Relaxed structures: P4/mmm K2PdCl4(100) on Pnma YF3(101)

2 cells of K2PdCl4(100) on 1 of YF3(101), with [010] along [010]; the film is strained by −2.4% and −3.9% in the plane and +1.9% along its normal. The learned potential PET-MAD placed the film on the substrate, for up to three pairs of terminations. DFT then relaxed up to 6 Å on each side of the interface, with the rest of the substrate held and the rest of the film rigid, and the same atoms of each slab alone.

The interface (24 Cl, 72 F, 12 K, 6 Pd and 24 Y atoms), relaxed in r2SCAN+rVV10:
138
Lattice="6.835 0 0 0 7.7075 0 0 0 57.6" pbc="T T F"
F 1.708 5.775 7.205
F 1.711 2.042 7.746
F 3.787 0.319 7.969
F 6.468 0.318 7.968
Y 1.709 4.046 8.542
Y 1.708 7.634 8.639
F 3.89 3.416 8.76
F 6.363 3.417 8.76
Y 5.126 1.412 9.314
F 0.333 5.754 9.323
F 3.086 5.755 9.322
Y 5.126 4.994 9.938
F 0.44 1.247 10.155
F 2.978 1.247 10.157
F 5.129 7.212 10.547
F 1.71 3.67 10.731
F 5.128 2.976 11.102
F 1.708 7.031 11.43
F 3.86 5.313 11.768
F 6.392 5.312 11.77
Y 1.708 1.484 12.03
Y 1.708 5.082 12.544
F 3.862 0.91 12.579
F 6.391 0.91 12.578
F 0.431 3.228 12.944
F 2.986 3.228 12.944
Y 5.126 6.762 13.015
Y 5.126 2.603 13.464
F 0.431 6.507 13.788
F 2.986 6.507 13.788
F 5.126 4.795 14.183
F 1.709 1.163 14.334
F 5.126 0.525 14.793
F 1.709 4.601 14.944
F 3.849 2.889 15.339
F 6.404 2.889 15.339
Y 1.709 6.794 15.662
Y 1.709 2.634 16.111
F 3.849 6.168 16.183
F 6.404 6.168 16.183
F 0.431 0.785 16.531
F 2.986 0.785 16.531
Y 5.126 4.319 16.602
Y 5.126 0.159 17.051
F 0.431 4.064 17.375
F 2.986 4.064 17.375
F 5.126 2.352 17.769
F 1.709 6.427 17.92
F 5.126 5.79 18.379
F 1.709 2.158 18.531
F 3.849 0.446 18.925
F 6.404 0.446 18.925
Y 1.709 4.35 19.249
Y 1.709 0.191 19.698
F 3.849 3.725 19.769
F 6.404 3.725 19.769
F 0.431 6.049 20.117
F 2.986 6.049 20.117
Y 5.126 1.875 20.188
Y 5.126 5.423 20.637
F 0.431 1.62 20.961
F 2.986 1.62 20.961
F 5.126 7.616 21.355
F 1.709 3.984 21.507
F 5.126 3.346 21.966
F 1.709 7.422 22.117
F 3.849 5.71 22.512
F 6.404 5.71 22.512
Y 1.709 1.907 22.835
Y 1.71 5.441 23.276
F 3.852 1.297 23.399
F 6.402 1.298 23.401
F 0.443 3.604 23.699
F 2.976 3.604 23.698
Y 5.127 7.139 23.777
Y 5.127 3.023 24.25
F 0.439 6.898 24.514
F 2.981 6.896 24.518
F 5.127 5.196 24.939
F 1.709 1.533 25.15
F 5.125 0.759 25.646
F 1.709 5.006 25.713
F 3.846 3.226 26.083
F 6.414 3.229 26.084
Y 1.707 7.255 26.31
Y 1.712 3.062 26.931
F 3.695 6.485 27.027
F 6.543 6.49 27.008
F 0.469 1.113 27.491
F 2.952 1.116 27.492
Y 5.135 4.57 27.55
Y 5.125 0.443 27.886
F 0.402 4.25 28.217
F 3.041 4.222 28.221
F 5.141 2.518 28.444
F 5.136 6.254 29.048
K 1.78 5.835 29.814
Cl 0.13 0.363 31.004
Cl 3.433 0.374 30.998
Cl 0.169 3.95 31.357
Cl 3.416 3.961 31.358
Pd 1.784 0.343 32.655
K 5.207 6.026 32.722
K 5.206 2.157 32.932
Pd 1.792 4.023 32.992
Cl 0.213 0.222 34.349
Cl 3.362 0.225 34.344
Cl 0.142 4.112 34.615
Cl 3.442 4.116 34.615
K 1.792 2.174 36.396
K 1.792 6.028 36.396
Cl 3.41 0.222 38.304
Cl 0.174 0.275 38.307
Cl 0.174 4.128 38.307
Cl 3.41 4.075 38.304
Pd 1.792 0.246 39.963
K 5.208 2.173 39.963
Pd 1.792 4.099 39.963
K 5.208 6.027 39.963
Cl 3.411 0.217 41.621
Cl 0.174 0.276 41.621
Cl 0.174 4.13 41.621
Cl 3.411 4.071 41.621
K 1.792 2.174 43.532
K 1.792 6.028 43.532
Cl 0.175 0.241 45.418
Cl 3.407 0.236 45.42
Cl 0.178 4.112 45.42
Cl 3.41 4.107 45.416
K 5.205 2.175 47.038
Pd 1.79 0.226 47.086
Pd 1.795 4.121 47.086
K 5.208 6.027 47.074
Cl 0.155 0.231 48.732
Cl 3.421 0.229 48.738
Cl 0.162 4.123 48.732
Cl 3.426 4.117 48.736
K 1.785 2.171 50.297

The strained slab of P4/mmm K2PdCl4(100) alone (24 Cl, 12 K and 6 Pd atoms), relaxed in r2SCAN+rVV10:
42
Lattice="6.835 0 0 0 7.7075 0 0 0 34.56" pbc="T T F"
K 1.804 6.061 6.99
Cl 0.175 0.32 8.505
Cl 3.44 0.317 8.504
Cl 0.173 4.097 8.505
Cl 3.438 4.096 8.504
Pd 1.808 0.306 10.152
K 5.223 2.207 10.176
Pd 1.806 4.108 10.152
K 5.224 6.061 10.178
Cl 0.195 0.284 11.814
Cl 3.421 0.283 11.814
Cl 0.193 4.131 11.814
Cl 3.419 4.131 11.813
K 1.807 2.207 13.714
K 1.807 6.061 13.714
Cl 0.188 0.308 15.625
Cl 3.425 0.255 15.623
Cl 3.425 4.109 15.623
Cl 0.188 4.162 15.625
Pd 1.807 0.279 17.282
K 5.223 2.207 17.281
Pd 1.807 4.133 17.282
K 5.223 6.06 17.281
Cl 0.189 0.309 18.939
Cl 3.426 0.25 18.94
Cl 3.426 4.104 18.94
Cl 0.189 4.163 18.939
K 1.807 2.207 20.85
K 1.807 6.061 20.85
Cl 0.189 0.274 22.736
Cl 3.422 0.269 22.738
Cl 0.193 4.145 22.738
Cl 3.425 4.14 22.735
Pd 1.804 0.259 24.405
K 5.22 2.208 24.356
Pd 1.81 4.154 24.404
K 5.222 6.061 24.392
Cl 0.17 0.265 26.05
Cl 3.436 0.262 26.057
Cl 0.176 4.156 26.051
Cl 3.441 4.15 26.055
K 1.8 2.205 27.615
